Relaxed surfaces of Ti2CN (P4/mmm)

Miller indices refer to the conventional cell with roughly a = 3.0 Å, c = 4.3 Å. A slab's termination, or an adsorbate's site, needn't be the most stable one. Unless it was free, the lattice is the bulk crystal's, which may come from another functional.

A (110) slab (4 C, 4 N and 8 Ti atoms), relaxed in r2SCAN:
16
Lattice="4.275 0 0 0 4.2774 0 0 0 21.1161" pbc="T T F"
C 0 2.139 7.284
Ti 0 0 7.439
N 2.138 0 7.383
Ti 2.138 2.139 7.472
C 0 0 9.46
Ti 2.138 0 9.524
Ti 0 2.139 9.517
N 2.138 2.139 9.455
Ti 0 0 11.599
Ti 2.138 2.139 11.592
N 2.138 0 11.661
C 0 2.139 11.656
Ti 2.138 0 13.644
Ti 0 2.139 13.678
N 2.138 2.139 13.733
C 0 0 13.832

A (110) slab with H added as an adsorbate (8 C, 1 H, 8 N and 16 Ti atoms), relaxed in r2SCAN with the first 16 atoms held:
33
Lattice="4.275 4.2774 0 -4.275 4.2774 0 0 0 21.1161" pbc="T T F"
C 0 2.139 6.034
C 0 6.416 6.034
N -2.138 4.277 6.133
N 2.138 4.277 6.133
Ti 0 0 6.189
Ti -2.138 2.139 6.222
Ti 2.138 2.139 6.222
Ti 0 4.277 6.189
C 0 0 8.21
N -2.138 2.139 8.205
N 2.138 2.139 8.205
C 0 4.277 8.21
Ti 0 2.139 8.267
Ti -2.138 4.277 8.274
Ti 2.138 4.277 8.274
Ti 0 6.416 8.267
Ti 0 0 10.338
Ti -2.136 2.139 10.338
Ti 2.135 2.141 10.337
Ti 0.001 4.275 10.329
C 0 2.135 10.409
N -2.139 4.279 10.407
N 2.139 4.279 10.407
C 0 6.42 10.406
Ti -0.001 2.174 12.413
Ti -2.092 4.285 12.369
Ti 2.094 4.285 12.373
Ti -0.003 6.385 12.404
N -2.141 2.148 12.484
N 2.136 2.146 12.485
C -0.002 4.285 12.601
C -0.003 0.009 12.698
H 0.091 8.315 13.788
